Relaxed structures: NiSbAs

Films of NiSbAs were cut with (010), (100) or (110) faces. Each has the bulk's composition, and bare surfaces. Indices refer to the conventional cell of the ordered crystal (Pmn21). The in-plane lattice was held at the bulk's, and all atoms relaxed.

The (010) surface of NiSbAs (Pmn21), 9.8 Å film, relaxed in r2SCAN (our DFT code):
12
Lattice="6.0529 0 0 0 3.7358 0 0 0 22.4084" pbc="T T F"
Sb 0.871 1.868 6.548
Ni 2.97 1.868 7.882
As 5.222 1.868 8.557
As 2.14 0 8.846
Ni 0.01 0 9.883
Sb 3.794 0 10.992
Sb 0.768 1.868 11.416
Ni 3.036 1.868 12.525
As 5.167 1.868 13.562
As 2.195 0 13.852
Ni 5.996 0 14.527
Sb 3.898 0 15.86

The (010) surface of NiSbAs (Pmn21), 9.8 Å film, relaxed in PBEsol (our DFT code):
12
Lattice="6.0292 0 0 0 3.7104 0 0 0 22.4084" pbc="T T F"
Sb 0.89 1.855 6.588
Ni 2.976 1.855 7.914
As 5.196 1.855 8.593
As 2.102 0 8.848
Ni 0.005 0 9.896
Sb 3.78 0 10.982
Sb 0.765 1.855 11.426
Ni 3.019 1.855 12.512
As 5.116 1.855 13.561
As 2.181 0 13.816
Ni 5.991 0 14.495
Sb 3.904 0 15.82

The (010) surface of NiSbAs (Pmn21), 9.8 Å film, relaxed in LDA (CP2K):
12
Lattice="5.9927 0 0 0 3.6854 0 0 0 22.4084" pbc="T T F"
Sb 0.887 1.843 6.609
Ni 2.962 1.843 7.948
As 5.167 1.843 8.61
As 2.084 0 8.872
Ni 0.002 0 9.908
Sb 3.755 0 10.977
Sb 0.758 1.843 11.431
Ni 2.999 1.843 12.501
As 5.08 1.843 13.536
As 2.171 0 13.798
Ni 5.959 0 14.461
Sb 3.884 0 15.799

The (100) surface of NiSbAs (Pmn21), 9.3 Å film, relaxed in r2SCAN (our DFT code):
15
Lattice="4.9334 0 0 0 6.0529 0 0 0 20.42" pbc="T T F"
Sb 2.248 0.872 6.441
As 0.3 5.154 6.637
Ni 1.07 3.022 6.773
As 4.741 2.119 8.395
Sb 2.653 3.863 8.382
Ni 3.816 6.05 8.353
Sb 2.249 0.755 10.21
Ni 1.086 3.01 10.21
As 0.155 5.212 10.21
As 4.741 2.119 12.025
Sb 2.653 3.863 12.038
Ni 3.816 6.05 12.067
Ni 1.07 3.022 13.647
As 0.3 5.154 13.783
Sb 2.248 0.872 13.979

The (100) surface of NiSbAs (Pmn21), 9.3 Å film, relaxed in PBEsol (our DFT code):
15
Lattice="4.8817 0 0 0 6.0292 0 0 0 20.42" pbc="T T F"
Sb 2.25 0.881 6.477
As 0.289 5.135 6.667
Ni 1.05 3.011 6.764
As 4.701 2.1 8.403
Sb 2.615 3.85 8.392
Ni 3.778 6.023 8.367
Sb 2.229 0.764 10.21
Ni 1.063 2.997 10.21
As 0.14 5.175 10.21
As 4.701 2.1 12.017
Sb 2.615 3.85 12.028
Ni 3.778 6.023 12.053
Ni 1.05 3.011 13.656
As 0.289 5.135 13.753
Sb 2.25 0.881 13.943

The (100) surface of NiSbAs (Pmn21), 9.3 Å film, relaxed in LDA (CP2K):
15
Lattice="4.8435 0 0 0 5.9927 0 0 0 20.42" pbc="T T F"
Sb 2.235 0.874 6.473
As 0.283 5.105 6.692
Ni 1.036 2.991 6.791
As 4.66 2.084 8.421
Sb 2.606 3.825 8.401
Ni 3.749 5.989 8.381
Sb 2.208 0.766 10.21
Ni 1.053 2.983 10.21
As 0.141 5.142 10.21
As 4.66 2.084 11.999
Sb 2.606 3.825 12.019
Ni 3.749 5.989 12.039
Ni 1.036 2.991 13.629
As 0.283 5.105 13.728
Sb 2.235 0.874 13.947

The (110) surface of NiSbAs (Pmn21), 8.9 Å film, relaxed in r2SCAN (our DFT code):
18
Lattice="6.0529 0 0 0 6.1883 0 0 0 20.1947" pbc="T T F"
Sb 0.828 0.202 6.632
As 2.112 3.221 6.788
Ni 0.063 4.11 7.405
Ni 2.992 1.234 7.518
Sb 3.806 5.072 7.616
As 5.233 1.985 7.746
As 2.126 1.727 9.552
Sb 0.809 4.88 9.589
Ni 0.002 2.53 10.05
Ni 3.029 5.842 10.145
As 5.152 0.456 10.642
Sb 3.835 3.492 10.606
As 2.206 0.199 12.449
Sb 0.78 3.299 12.579
Ni 6.018 0.949 12.677
Ni 3.089 4.262 12.79
As 5.138 5.151 13.407
Sb 3.854 1.981 13.563

The (110) surface of NiSbAs (Pmn21), 8.9 Å film, relaxed in PBEsol (our DFT code):
18
Lattice="6.0292 0 0 0 6.1317 0 0 0 20.1947" pbc="T T F"
Sb 0.84 0.088 6.673
As 2.087 3.069 6.83
Ni 0.061 3.96 7.468
Ni 2.99 1.105 7.583
Sb 3.8 4.917 7.652
As 5.207 1.858 7.804
As 2.097 1.713 9.566
Sb 0.814 4.836 9.602
Ni 0.002 2.505 10.059
Ni 3.017 5.79 10.135
As 5.112 0.451 10.629
Sb 3.829 3.459 10.593
As 2.193 0.305 12.391
Sb 0.785 3.378 12.543
Ni 6.005 1.058 12.612
Ni 3.076 4.335 12.727
As 5.102 5.226 13.365
Sb 3.855 2.075 13.521

The (110) surface of NiSbAs (Pmn21), 8.9 Å film, relaxed in LDA (CP2K):
18
Lattice="5.9927 0 0 0 6.0862 0 0 0 20.1947" pbc="T T F"
Sb 0.835 0.056 6.682
As 2.072 3.002 6.861
Ni 0.064 3.893 7.511
Ni 2.977 1.056 7.626
Sb 3.78 4.84 7.649
As 5.176 1.808 7.824
As 2.082 1.698 9.581
Sb 0.805 4.804 9.618
Ni 0.001 2.485 10.059
Ni 2.997 5.749 10.136
As 5.079 0.449 10.614
Sb 3.802 3.43 10.577
As 2.18 0.339 12.371
Sb 0.784 3.394 12.546
Ni 5.973 1.091 12.569
Ni 3.06 4.341 12.684
As 5.068 5.231 13.334
Sb 3.831 2.091 13.512
